Relaxed structures from a DFT study of interstitial H at the threading mixed (a+c) dislocation in GaN (P63mc)

They can include metastable forms and reference structures, such as a clean host or a free molecule. Learned potentials proposed many of the starting structures, and made any amorphous part.

The defect in the dipole's cell (Ga336HN336, net moment 1 μB), relaxed in r2SCAN:
673
Lattice="19.2073 -19.3712 2.4399 18.9034 19.3712 -3.2153 0 0 10.3674" pbc="T T T"
N 21.725 9.212 -1.764
N 17.005 11.97 -1.801
N 23.357 11.993 -1.778
N 20.202 11.975 -1.723
N 15.642 14.813 -1.698
N 18.805 14.757 -1.604
N 21.961 14.759 -1.607
Ga 28.044 7.449 -1.521
Ga 13.719 10.108 -1.486
Ga 26.459 10.163 -1.373
N 20.654 17.537 -1.396
N 17.484 17.566 -1.387
Ga 15.312 7.267 -1.349
Ga 26.616 4.72 -1.153
Ga 24.917 7.425 -1.21
Ga 16.922 10.098 -1.227
Ga 23.313 10.157 -1.17
Ga 15.399 12.923 -1.229
Ga 24.954 12.916 -1.174
Ga 18.558 7.34 -1.123
Ga 21.763 7.386 -1.082
Ga 20.135 10.126 -1.122
Ga 18.615 12.89 -1.077
Ga 21.801 12.905 -1.063
Ga 23.502 4.653 -0.958
Ga 20.33 4.611 -0.92
Ga 17.244 15.687 -0.93
Ga 20.41 15.672 -0.897
Ga 28.582 2.09 -0.84
Ga 22.278 1.871 -0.664
Ga 25.429 1.932 -0.741
Ga 19.107 18.452 -0.675
Ga 35.345 0.971 -0.605
Ga 32.202 1.247 -0.621
Ga 19.124 1.824 -0.639
Ga 27.281 -0.762 -0.428
N 32.566 4.776 -0.387
N 7.085 4.648 -0.268
Ga 29.288 -3.438 -0.087
Ga 12.845 0.54 -0.125
Ga 34.166 3.776 -0.119
N 10.36 4.58 -0.094
Ga 9.883 0.845 0.041
N 8.867 7.404 -0.047
Ga 3.578 0.923 0.071
Ga 6.739 0.917 0.054
N 10.535 10.213 0.135
N 29.552 4.801 0.244
Ga 16.776 -3.8 0.302
Ga 5.45 3.701 0.276
Ga 8.658 3.669 0.346
N 12.125 7.32 0.254
N 13.733 4.4 0.431
N 27.982 7.473 0.418
N 31.839 -4.594 0.54
Ga 7.213 6.477 0.464
N 13.752 10.132 0.491
Ga 11.93 3.576 0.574
N 15.341 7.264 0.624
N 26.412 10.186 0.571
N 12.2 -4.773 0.721
Ga 31.184 4.08 0.701
Ga 10.429 6.416 0.663
N 24.893 7.421 0.736
N 16.936 10.106 0.739
N 15.41 12.943 0.747
Ga 15.394 -6.59 0.822
N 26.589 4.695 0.789
N 18.572 7.324 0.84
N 20.129 10.131 0.834
N 23.287 10.168 0.78
N 24.906 12.949 0.774
N 10.646 -7.438 0.879
Ga 31.395 -6.388 0.911
N 17.123 4.498 0.932
Ga 29.607 6.606 0.867
N 21.762 7.376 0.871
Ga 12.087 9.197 0.916
N 18.601 12.911 0.883
N 21.769 12.929 0.891
N 20.354 4.58 1.04
N 23.511 4.629 0.993
Ga 13.678 6.284 1.049
N 17.208 15.723 1.034
N 33.51 -1.697 1.063
N 28.636 2.014 1.109
Ga 28.023 9.274 1.053
N 20.365 15.707 1.058
N 7.56 -7.387 1.238
Ga 13.841 -4.062 1.179
N 25.463 1.893 1.216
Ga 15.303 9.144 1.242
Ga 13.76 11.973 1.191
Ga 12.278 -6.585 1.329
N 9.232 -4.666 1.27
N 32.241 1.314 1.317
N 15.996 1.643 1.346
N 19.15 1.781 1.319
N 22.308 1.839 1.292
Ga 26.504 6.536 1.297
Ga 24.887 9.25 1.341
N 19.064 18.493 1.279
Ga 33.265 -3.6 1.377
N 30.286 -0.525 1.366
N 35.365 1.017 1.353
Ga 28.192 3.841 1.375
Ga 16.962 6.388 1.423
Ga 18.53 9.188 1.435
Ga 16.974 11.961 1.415
Ga 10.697 -9.241 1.492
N 6.179 -4.607 1.508
N 27.303 -0.804 1.512
Ga 23.373 6.483 1.51
Ga 21.73 9.222 1.467
Ga 20.185 11.969 1.504
Ga 23.357 11.991 1.456
Ga 15.575 14.774 1.518
N 11.2 -1.983 1.564
N 21.047 -0.961 1.626
N 24.193 -0.913 1.566
Ga 15.582 3.516 1.58
Ga 20.195 6.446 1.553
Ga 18.765 14.737 1.622
Ga 21.936 14.745 1.625
N 8.066 -1.846 1.693
N 14.751 -1.363 1.696
N 17.88 -1.054 1.705
Ga 18.8 3.651 1.737
Ga 21.987 3.701 1.749
Ga 25.125 3.746 1.65
Ga 9.172 -6.504 1.78
Ga 10.835 -3.822 1.85
N 29.272 -3.474 1.815
N 4.912 -1.829 1.78
Ga 35.158 -0.867 1.788
N 12.825 0.573 1.804
N 34.142 3.855 1.815
Ga 17.458 17.535 1.836
Ga 20.626 17.515 1.832
N 22.976 -3.708 1.891
N 26.136 -3.663 1.878
Ga 32.1 -0.622 1.872
Ga 27.122 1.063 1.923
N 19.842 -3.749 1.991
N 3.604 0.946 2.026
N 6.764 0.945 2.009
N 9.898 0.888 1.992
Ga 20.784 0.913 2.05
Ga 23.943 0.959 1.995
Ga 30.347 1.446 1.975
N 23.074 -14.722 2.133
N 24.802 -6.463 2.126
Ga 7.78 -3.706 2.143
Ga 17.652 0.833 2.09
Ga 33.848 2 2.129
N 19.903 -14.724 2.199
N 23.265 -9.229 2.246
N 21.609 -6.491 2.16
N 16.753 -3.882 2.238
Ga 28.977 -1.653 2.188
Ga 14.646 0.58 2.245
N 5.476 3.725 2.234
N 21.63 -11.982 2.268
N 24.83 -11.965 2.255
N 20.088 -9.252 2.346
N 26.488 -9.194 2.314
N 28.059 -6.406 2.276
Ga 4.658 -3.689 2.276
Ga 22.678 -1.836 2.331
Ga 25.831 -1.78 2.279
N 8.689 3.706 2.308
N 16.783 -14.664 2.386
N 18.473 -11.974 2.428
N 18.464 -6.542 2.354
Ga 19.528 -1.883 2.412
Ga 12.873 -1.398 2.404
Ga 9.709 -0.999 2.392
N 7.237 6.496 2.425
Ga 16.375 -2.036 2.52
Ga 3.366 -0.919 2.514
Ga 6.532 -0.926 2.466
N 11.961 3.603 2.532
N 31.067 3.764 2.514
Ga 19.619 -18.45 2.55
N 16.934 -9.261 2.609
Ga 24.606 -4.584 2.597
Ga 27.86 -4.472 2.603
N 10.465 6.439 2.63
Ga 21.481 -15.682 2.736
N 15.335 -11.941 2.745
Ga 21.454 -4.625 2.653
Ga 11.562 1.705 2.723
Ga 8.389 1.824 2.738
Ga 5.22 1.856 2.727
Ga 18.34 -15.679 2.847
Ga 23.227 -7.372 2.814
N 15.335 -6.562 2.761
Ga 18.368 -4.688 2.837
Ga 2.054 1.849 2.753
N 29.546 6.543 2.805
Ga 20.063 -12.921 2.942
Ga 23.225 -12.904 2.856
Ga 21.694 -10.155 2.928
Ga 24.874 -10.119 2.905
Ga 20.079 -7.414 2.931
Ga 26.438 -7.314 2.864
N 31.409 -6.39 2.874
Ga 32.675 4.681 2.86
N 12.118 9.206 2.889
Ga 28.086 -10.104 3.049
N 13.787 -9.242 3.003
N 13.721 -3.777 2.997
Ga 7.104 4.622 2.954
N 13.734 6.301 3.027
N 27.973 9.245 2.993
Ga 18.549 -10.168 3.109
Ga 10.361 4.539 3.118
Ga 16.938 -12.892 3.175
N 12.205 -11.897 3.189
Ga 16.962 -7.445 3.222
Ga 29.677 -7.274 3.192
N 26.449 6.491 3.241
Ga 8.852 7.392 3.17
N 15.319 9.168 3.212
N 13.73 12.068 3.157
N 12.215 -6.527 3.268
Ga 15.308 -4.725 3.318
N 33.256 -3.556 3.34
N 28.095 3.747 3.314
N 24.858 9.234 3.287
Ga 15.412 -10.148 3.439
N 10.64 -9.207 3.433
N 16.982 6.378 3.387
N 18.538 9.191 3.395
N 21.721 9.214 3.42
Ga 10.487 10.21 3.35
N 16.978 11.988 3.382
N 23.352 11.994 3.406
N 15.533 3.523 3.523
Ga 29.697 4.747 3.487
N 20.183 6.426 3.509
N 23.339 6.452 3.46
Ga 12.08 7.304 3.463
N 20.191 11.981 3.461
N 15.519 14.832 3.485
Ga 13.831 -12.808 3.585
Ga 31.707 -4.629 3.613
N 25.062 3.692 3.596
N 18.765 14.762 3.582
N 21.947 14.761 3.578
Ga 13.838 -7.448 3.663
N 9.11 -6.461 3.723
N 35.126 -0.828 3.743
N 18.761 3.621 3.695
N 21.939 3.659 3.702
Ga 13.76 4.42 3.662
Ga 28.044 7.45 3.662
Ga 13.689 10.154 3.704
N 10.737 -3.736 3.785
N 32.091 -0.606 3.811
Ga 15.302 7.284 3.835
Ga 26.457 10.163 3.81
N 20.647 17.536 3.788
N 17.468 17.568 3.795
Ga 12.267 -10.11 3.861
N 27.067 0.999 3.881
N 30.286 1.339 3.915
Ga 12.35 -4.728 3.968
N 17.605 0.791 4.04
N 20.732 0.864 4.002
N 23.884 0.906 3.951
Ga 26.617 4.719 4.03
Ga 24.916 7.425 3.974
Ga 16.911 10.11 3.958
Ga 23.31 10.158 4.013
Ga 15.369 12.936 3.97
Ga 24.952 12.916 4.01
Ga 10.713 -7.418 4.124
N 7.711 -3.655 4.089
N 33.843 2.076 4.078
Ga 17.08 4.552 4.144
Ga 18.554 7.345 4.061
Ga 21.761 7.387 4.101
Ga 20.13 10.129 4.062
Ga 18.601 12.893 4.11
Ga 21.795 12.906 4.122
N 4.602 -3.648 4.226
N 25.786 -1.836 4.235
N 28.939 -1.734 4.161
N 14.608 0.551 4.178
Ga 23.503 4.652 4.225
N 22.627 -1.888 4.285
Ga 33.486 -1.742 4.283
N 12.819 -1.323 4.339
Ga 28.589 2.089 4.343
Ga 20.329 4.612 4.264
Ga 17.202 15.697 4.258
Ga 20.393 15.673 4.287
N 19.476 -1.939 4.366
N 6.473 -0.878 4.422
N 9.65 -0.946 4.351
Ga 25.435 1.926 4.439
N 19.642 -18.421 4.506
Ga 7.586 -7.387 4.48
Ga 9.262 -4.691 4.514
N 16.372 -2.116 4.47
N 3.314 -0.878 4.468
Ga 19.125 1.825 4.544
Ga 22.281 1.87 4.519
Ga 19.101 18.452 4.51
N 21.404 -4.669 4.603
N 24.581 -4.625 4.554
N 27.836 -4.554 4.583
Ga 30.302 -0.525 4.619
Ga 35.343 0.966 4.575
Ga 32.2 1.24 4.552
Ga 15.975 1.718 4.568
N 21.499 -15.66 4.69
Ga 6.17 -4.622 4.745
Ga 27.306 -0.784 4.727
N 11.499 1.79 4.68
N 2.006 1.889 4.706
N 5.176 1.897 4.682
N 8.349 1.874 4.695
N 18.346 -15.648 4.796
N 23.235 -12.888 4.811
N 23.202 -7.391 4.769
N 26.435 -7.338 4.831
N 18.289 -4.746 4.781
Ga 11.148 -2.071 4.798
Ga 24.179 -0.88 4.794
N 32.573 4.782 4.796
N 20.056 -12.905 4.891
N 21.678 -10.154 4.879
N 24.88 -10.118 4.863
N 20.031 -7.436 4.878
Ga 8.034 -1.88 4.92
Ga 14.724 -1.282 4.934
Ga 17.862 -0.993 4.927
Ga 21.028 -0.922 4.853
N 7.086 4.65 4.917
N 28.113 -10.101 5.017
Ga 4.883 -1.851 5.009
N 16.909 -12.869 5.116
N 18.513 -10.168 5.054
Ga 22.965 -3.674 5.117
Ga 26.149 -3.626 5.083
Ga 29.352 -3.479 5.123
Ga 12.845 0.541 5.059
Ga 34.167 3.773 5.064
N 10.36 4.583 5.09
N 8.869 7.411 5.138
N 16.892 -7.477 5.164
N 29.715 -7.275 5.165
Ga 19.833 -3.71 5.224
Ga 9.884 0.845 5.225
Ga 6.739 0.917 5.238
Ga 18.1 -17.511 5.262
N 15.189 -4.817 5.255
Ga 3.578 0.923 5.255
N 10.537 10.236 5.325
Ga 19.955 -14.758 5.433
Ga 23.109 -14.748 5.362
N 15.357 -10.165 5.38
Ga 21.608 -6.463 5.392
Ga 24.782 -6.428 5.353
N 31.263 -4.377 5.435
N 29.55 4.808 5.425
N 12.124 7.328 5.438
N 13.765 -12.846 5.525
Ga 21.66 -11.992 5.501
Ga 24.839 -11.971 5.481
Ga 23.27 -9.215 5.476
Ga 26.471 -9.182 5.533
Ga 28.009 -6.361 5.486
Ga 16.777 -3.799 5.485
Ga 5.45 3.702 5.46
Ga 8.658 3.671 5.529
Ga 16.857 -14.716 5.626
Ga 20.114 -9.242 5.583
N 13.763 -7.483 5.602
Ga 18.485 -6.513 5.595
N 13.731 4.405 5.613
Ga 7.215 6.48 5.648
N 27.981 7.476 5.602
Ga 18.525 -11.992 5.667
N 13.743 10.164 5.67
N 12.205 -10.139 5.8
Ga 11.93 3.578 5.758
Ga 10.43 6.42 5.847
N 15.336 7.274 5.806
N 26.411 10.186 5.754
Ga 16.982 -9.271 5.85
N 12.2 -4.773 5.905
Ga 31.187 4.095 5.875
N 24.892 7.423 5.919
N 16.934 10.113 5.922
N 15.412 12.96 5.934
Ga 15.402 -11.977 5.986
Ga 15.394 -6.59 6.006
Ga 31.275 -6.278 6.046
N 26.587 4.7 5.971
N 18.57 7.327 6.023
N 20.127 10.132 6.018
N 23.286 10.169 5.963
N 24.906 12.949 5.958
N 10.645 -7.438 6.063
N 17.121 4.501 6.114
Ga 29.607 6.611 6.051
N 21.76 7.377 6.054
Ga 12.089 9.209 6.099
N 18.6 12.913 6.068
N 21.769 12.929 6.075
Ga 13.845 -9.273 6.246
N 33.485 -1.668 6.242
N 20.352 4.582 6.223
N 23.508 4.633 6.175
Ga 13.677 6.288 6.233
Ga 28.023 9.276 6.237
N 17.201 15.729 6.21
N 20.363 15.708 6.24
N 28.635 2.023 6.293
Ga 12.275 -11.935 6.431
N 7.558 -7.387 6.422
Ga 13.841 -4.062 6.362
N 25.453 1.903 6.395
Ga 15.297 9.158 6.421
Ga 13.739 12.028 6.359
Ga 12.277 -6.585 6.512
N 9.23 -4.666 6.454
N 30.279 -0.514 6.547
N 35.362 1.02 6.535
N 32.239 1.326 6.495
N 15.995 1.643 6.529
N 19.148 1.783 6.502
N 22.304 1.841 6.475
Ga 26.503 6.539 6.481
Ga 24.887 9.251 6.524
N 19.064 18.494 6.463
Ga 33.185 -3.534 6.589
Ga 28.191 3.851 6.556
Ga 16.959 6.392 6.605
Ga 18.527 9.191 6.618
Ga 16.971 11.966 6.602
Ga 23.357 11.991 6.64
Ga 10.696 -9.241 6.676
N 6.174 -4.607 6.693
N 11.2 -1.984 6.748
N 24.184 -0.909 6.748
N 27.262 -0.776 6.67
Ga 20.193 6.448 6.736
Ga 23.371 6.485 6.694
Ga 21.729 9.224 6.651
Ga 20.184 11.971 6.688
Ga 15.555 14.788 6.709
N 21.043 -0.959 6.809
Ga 15.583 3.517 6.765
Ga 25.121 3.754 6.833
Ga 18.759 14.741 6.804
Ga 21.935 14.746 6.807
N 8.064 -1.847 6.877
N 14.751 -1.363 6.88
N 17.879 -1.054 6.888
Ga 18.799 3.652 6.92
Ga 21.985 3.703 6.932
Ga 9.171 -6.504 6.964
Ga 10.833 -3.822 7.033
N 26.116 -3.655 7.045
N 29.066 -3.378 7.01
N 4.908 -1.829 6.964
Ga 35.153 -0.857 6.977
N 12.824 0.572 6.988
N 34.142 3.857 6.998
Ga 17.457 17.536 7.021
Ga 20.625 17.515 7.015
N 22.97 -3.705 7.072
Ga 32.089 -0.588 7.07
Ga 27.105 1.09 7.101
N 18.052 -17.463 7.216
N 19.84 -3.748 7.174
N 3.603 0.946 7.21
N 6.763 0.944 7.192
N 9.897 0.887 7.176
Ga 20.782 0.914 7.233
Ga 23.937 0.964 7.179
Ga 30.359 1.501 7.168
N 23.074 -14.722 7.317
N 21.609 -6.49 7.344
N 24.802 -6.459 7.313
Ga 7.777 -3.706 7.327
Ga 17.651 0.833 7.274
Ga 33.848 2.003 7.313
N 19.903 -14.724 7.383
N 24.831 -11.964 7.439
N 23.266 -9.228 7.43
N 16.753 -3.882 7.421
H 29.969 -3.619 7.42
Ga 28.899 -1.504 7.388
Ga 14.646 0.58 7.429
N 5.475 3.725 7.417
N 21.63 -11.982 7.452
N 20.089 -9.252 7.53
N 26.489 -9.192 7.496
N 18.464 -6.542 7.538
N 28.053 -6.386 7.457
Ga 4.651 -3.689 7.459
Ga 22.67 -1.834 7.515
Ga 25.809 -1.77 7.463
N 8.689 3.705 7.492
N 16.783 -14.665 7.569
N 18.474 -11.974 7.612
Ga 19.525 -1.883 7.596
Ga 12.873 -1.398 7.587
Ga 9.708 -0.999 7.576
Ga 6.53 -0.926 7.65
N 7.238 6.497 7.608
Ga 19.618 -18.451 7.734
Ga 16.375 -2.036 7.704
Ga 3.362 -0.92 7.698
N 11.961 3.601 7.715
N 31.061 3.757 7.686
N 16.935 -9.26 7.792
Ga 21.45 -4.625 7.836
Ga 24.587 -4.581 7.779
Ga 27.727 -4.501 7.836
N 10.465 6.435 7.813
Ga 21.481 -15.682 7.92
N 15.337 -11.939 7.928
N 15.336 -6.562 7.944
Ga 11.561 1.704 7.906
Ga 2.053 1.848 7.936
Ga 8.388 1.823 7.922
Ga 5.219 1.856 7.911
Ga 18.339 -15.68 8.03
Ga 23.226 -12.904 8.04
Ga 23.226 -7.372 7.999
N 31.404 -6.261 8.032
Ga 18.367 -4.687 8.021
Ga 32.671 4.675 8.044
N 29.547 6.541 7.989
Ga 20.063 -12.921 8.126
Ga 21.694 -10.155 8.112
Ga 24.875 -10.119 8.089
Ga 20.079 -7.414 8.115
Ga 26.439 -7.319 8.052
Ga 7.104 4.622 8.138
N 12.127 9.193 8.072
Ga 28.091 -10.094 8.235
N 13.788 -9.242 8.186
N 13.721 -3.776 8.18
N 13.737 6.294 8.211
N 27.975 9.244 8.177
Ga 18.549 -10.168 8.293
Ga 10.361 4.536 8.301
N 13.801 11.975 8.329
Ga 16.938 -12.892 8.358
N 12.207 -11.895 8.372
Ga 16.962 -7.444 8.406
Ga 29.714 -7.233 8.375
N 26.449 6.492 8.424
Ga 8.854 7.391 8.353
N 15.342 9.136 8.391
N 12.215 -6.526 8.452
Ga 15.308 -4.724 8.502
N 33.227 -3.528 8.53
N 28.094 3.75 8.495
N 24.86 9.233 8.47
Ga 10.5 10.209 8.527
Ga 15.413 -10.147 8.623
N 10.64 -9.206 8.617
N 16.99 6.367 8.57
N 23.34 6.452 8.644
Ga 12.081 7.295 8.646
N 18.547 9.182 8.579
N 15.534 3.519 8.708
Ga 29.697 4.745 8.673
N 20.186 6.423 8.692
Ga 13.834 -12.803 8.77
Ga 13.839 -7.448 8.846
N 25.06 3.696 8.779
Ga 13.761 4.415 8.846
N 9.11 -6.461 8.907
N 35.128 -0.819 8.928
N 18.763 3.618 8.878
N 21.939 3.659 8.886
Ga 12.268 -10.108 9.044
N 10.737 -3.737 8.968
N 32.088 -0.594 9.004
Ga 31.604 -4.486 9.06
N 23.88 0.909 9.134
N 27.054 1.011 9.061
N 30.288 1.354 9.104
Ga 12.35 -4.727 9.151
N 17.604 0.79 9.223
N 20.73 0.864 9.186
Ga 10.713 -7.417 9.308
N 7.711 -3.655 9.272
N 28.893 -1.663 9.325
N 33.844 2.079 9.263
Ga 17.084 4.547 9.329
N 4.601 -3.648 9.409
N 25.775 -1.83 9.419
N 14.608 0.55 9.362
N 19.474 -1.939 9.55
N 22.621 -1.888 9.468
Ga 33.488 -1.731 9.473
N 12.818 -1.324 9.523
N 9.649 -0.946 9.535
N 6.473 -0.878 9.605
N 19.639 -18.422 9.69
Ga 7.586 -7.386 9.663
Ga 9.262 -4.691 9.698
N 24.566 -4.623 9.736
N 16.371 -2.116 9.654
N 3.314 -0.878 9.651
N 21.399 -4.67 9.786
N 27.772 -4.553 9.778
Ga 30.296 -0.514 9.813
Ga 15.975 1.716 9.753
N 21.499 -15.66 9.873
Ga 6.17 -4.622 9.929
N 11.499 1.789 9.864
N 2.006 1.889 9.889
N 5.176 1.896 9.866
N 8.349 1.873 9.878
N 18.345 -15.648 9.979
N 23.236 -12.888 9.994
N 24.883 -10.117 10.047
N 23.206 -7.391 9.953
N 26.448 -7.339 10.017
N 18.287 -4.747 9.965
Ga 11.148 -2.071 9.982
Ga 21.024 -0.922 10.038
Ga 24.17 -0.877 9.98
N 20.056 -12.905 10.075
N 21.68 -10.154 10.063
N 20.032 -7.436 10.062
Ga 8.034 -1.88 10.104
Ga 14.723 -1.283 10.118
Ga 17.861 -0.994 10.111
N 18.513 -10.168 10.238
N 28.12 -10.098 10.202
Ga 4.883 -1.851 10.192
N 16.909 -12.869 10.3
N 16.892 -7.477 10.348
Ga 22.956 -3.674 10.305
Ga 26.118 -3.616 10.297
Ga 18.099 -17.51 10.446
N 29.763 -7.259 10.353
N 15.188 -4.817 10.438
Ga 19.83 -3.71 10.409
Ga 23.109 -14.748 10.546
Ga 24.788 -6.428 10.535
Ga 19.954 -14.758 10.617
N 15.356 -10.167 10.564
Ga 21.609 -6.464 10.575
N 13.763 -12.851 10.71
Ga 21.66 -11.992 10.685
Ga 24.84 -11.971 10.665
Ga 23.272 -9.215 10.66
Ga 26.475 -9.182 10.72
Ga 28.029 -6.361 10.681
Ga 16.856 -14.715 10.81
Ga 20.115 -9.243 10.767
N 13.763 -7.484 10.786
Ga 18.485 -6.514 10.778
Ga 18.525 -11.992 10.851
N 12.205 -10.14 10.983
Ga 16.982 -9.272 11.034
Ga 15.4 -11.979 11.17
Ga 13.845 -9.273 11.43
Ga 12.274 -11.936 11.616
N 18.054 -17.46 12.4
